Relaxed point defects in Sn3O2Br2 (Cmcm)

Each is one defect in a periodic cell, named by the atoms that it adds and removes. Nearby atoms may have rearranged, and its site needn't be the most stable one. Unless it was free, the lattice is the bulk crystal's, which may come from another functional.

One interstitial H atom (Br16HO16Sn24, charge +1), loosely relaxed in r2SCAN+rVV10:
57
Lattice="0 -11.448 0 10.6831 -2.862 -5.5749 10.6831 2.862 5.5749" pbc="T T T"
Sn 10.873 -13.322 -4.151
Sn 13.24 -9.776 -4.214
Sn 8.013 -9.677 -4.182
Sn 10.655 -7.382 -4.193
Sn 8.126 -4.01 -4.214
Sn 13.809 -4.191 -3.633
O 11.969 -8.569 -2.823
O 9.357 -8.52 -2.794
O 9.499 -2.859 -2.77
O 12.142 -3.039 -2.73
Sn 13.268 -7.432 -1.461
Br 4.101 -1.13 -1.466
Br 6.555 -9.682 -1.4
Sn 10.63 -9.718 -1.44
Br 14.779 -9.688 -1.405
Sn 8.033 -7.373 -1.385
Br 4.031 -6.841 -1.429
Br 17.204 -6.802 -1.378
Br 6.616 -3.954 -1.431
Sn 8.122 -1.683 -1.417
Sn 10.685 -4.074 -1.338
Sn 13.226 -1.626 -1.303
Br 17.291 -1.04 -1.343
Br 14.982 -3.865 -1.221
H 2.093 -0.939 -0.244
O 1.348 -0.314 -0.19
O 11.967 -8.561 -0.077
O 20.167 -11.463 -0.036
O 9.352 -8.579 -0.015
O 1.249 -5.724 -0.003
O 20.01 -5.649 -0.005
O 9.361 -2.875 0.027
O 11.971 -2.857 0.006
Sn 13.253 -9.777 1.279
Sn 10.649 -7.411 1.34
Br 4.111 -4.663 1.337
Br 4.078 -10.302 1.42
Br 17.37 -10.273 1.405
Sn 7.982 -9.709 1.366
Br 6.555 -7.411 1.41
Br 14.748 -7.439 1.381
Br 17.247 -4.522 1.438
Sn 8.003 -4.002 1.397
Br 6.538 -1.69 1.363
Sn 10.618 -1.682 1.401
Br 14.714 -1.685 1.404
Sn 13.233 -4.007 1.486
O 11.945 -8.627 2.683
O 9.334 -8.53 2.746
O 9.308 -2.809 2.796
O 11.913 -2.847 2.795
Sn 13.338 -7.437 3.949
Sn 10.54 1.622 4.009
Sn 8.123 -7.353 4.197
Sn 10.587 -3.992 4.19
Sn 13.226 -1.676 4.206
Sn 8.011 -1.643 4.179

One interstitial H atom (Br16HO16Sn24, charge -1), loosely relaxed in r2SCAN+rVV10:
57
Lattice="0 -11.448 0 10.6831 -2.862 -5.5749 10.6831 2.862 5.5749" pbc="T T T"
Sn 10.694 -13.332 -4.184
H 10.677 -10.188 -4.175
Sn 8.61 -9.897 -4.175
Sn 12.8 -9.866 -4.178
Sn 10.678 -7.242 -4.187
O 9.394 -8.41 -2.771
O 11.969 -8.404 -2.771
O 9.376 -3.026 -2.775
O 11.998 -3.039 -2.781
Sn 7.928 -7.4 -1.483
Sn 13.425 -7.4 -1.465
Br 6.66 -9.797 -1.385
Br 14.702 -9.8 -1.388
Sn 10.684 -9.59 -1.375
Br 4.036 -6.937 -1.395
Br 17.318 -6.948 -1.386
Sn 10.68 -4.136 -1.357
Br 6.542 -4.02 -1.41
Br 14.822 -4.022 -1.405
Sn 8.091 -1.784 -1.417
Sn 13.271 -1.787 -1.418
Br 4.127 -1.159 -1.4
Br 17.254 -1.156 -1.397
Sn 2.732 -4.551 -1.332
Sn 18.614 -4.557 -1.306
O 9.365 -8.497 0.005
O 11.999 -8.489 0.007
O 1.283 -5.556 -0.025
O 20.076 -5.565 -0.021
O 9.38 -2.924 -0.003
O 11.974 -2.921 -0.007
O 1.324 -0.159 -0.019
O 20.062 -0.155 -0.019
Sn 8.086 -9.74 1.337
Sn 13.281 -9.735 1.339
Br 4.064 -10.351 1.381
Br 17.312 -10.343 1.384
Br 6.551 -7.502 1.424
Br 14.818 -7.502 1.415
Sn 10.676 -7.389 1.414
Br 4.115 -4.685 1.388
Br 17.249 -4.673 1.395
Sn 8.058 -4.036 1.444
Sn 13.301 -4.03 1.44
Br 6.568 -1.76 1.361
Sn 10.671 -1.703 1.372
Br 14.781 -1.747 1.355
Sn 2.667 -1.27 1.385
Sn 18.711 -1.263 1.383
O 9.392 -8.614 2.781
O 11.976 -8.608 2.782
O 9.356 -2.813 2.777
O 11.998 -2.808 2.773
Sn 10.69 1.617 4.126
Sn 8.087 -7.493 4.187
Sn 13.29 -7.491 4.186
Sn 10.68 -3.896 4.162

One interstitial H atom (Br16HO16Sn24, atomic moments summing to 0.7 μB), loosely relaxed in r2SCAN+rVV10:
57
Lattice="0 -11.448 0 10.6831 -2.862 -5.5749 10.6831 2.862 5.5749" pbc="T T T"
Sn 10.795 -13.136 -4.184
H 9.297 -11.144 -4.173
Sn 13.309 -9.787 -4.185
Sn 8.071 -9.744 -4.183
Sn 10.69 -7.461 -4.18
Sn 8.12 -3.93 -4.185
O 9.377 -8.629 -2.798
O 11.985 -8.634 -2.793
O 12.054 -2.917 -2.785
O 9.448 -2.759 -2.78
Br 6.616 -9.731 -1.46
Sn 10.681 -9.783 -1.397
Br 14.79 -9.74 -1.392
Sn 13.301 -7.456 -1.413
Sn 8.078 -7.418 -1.423
Br 4.117 -6.872 -1.403
Br 6.635 -3.98 -1.431
Sn 10.699 -4.01 -1.406
Br 14.836 -4.009 -1.368
Sn 8.099 -1.671 -1.366
Sn 13.342 -1.731 -1.399
Br 4.144 -1.157 -1.42
Br 17.316 -1.113 -1.363
Br 17.298 -6.868 -1.343
O 20.132 -11.345 -0.016
O 9.389 -8.605 -0.013
O 11.992 -8.614 -0.009
O 1.303 -5.767 -0.002
O 20.062 -5.767 0.008
O 9.394 -2.861 0.016
O 12.004 -2.875 -0.002
O 1.373 -0.056 -0.012
Br 4.157 -10.351 1.381
Br 17.321 -10.217 1.387
Sn 13.314 -9.763 1.389
Sn 8.079 -9.749 1.389
Br 6.575 -7.488 1.369
Sn 10.702 -7.437 1.374
Br 14.772 -7.449 1.366
Br 4.112 -4.632 1.384
Br 17.333 -4.406 1.386
Sn 8.084 -4.031 1.393
Sn 13.33 -4.039 1.393
Br 6.574 -1.776 1.418
Sn 10.706 -1.716 1.41
Br 14.774 -1.708 1.406
Sn 2.677 -1.202 1.392
O 9.392 -8.584 2.766
O 11.997 -8.599 2.783
O 9.393 -2.882 2.794
O 11.997 -2.896 2.787
Sn 8.102 -7.392 4.146
Sn 13.343 -7.455 4.172
Sn 10.683 -4.057 4.176
Sn 8.076 -1.702 4.202
Sn 13.306 -1.738 4.185
Sn 10.699 1.711 4.182
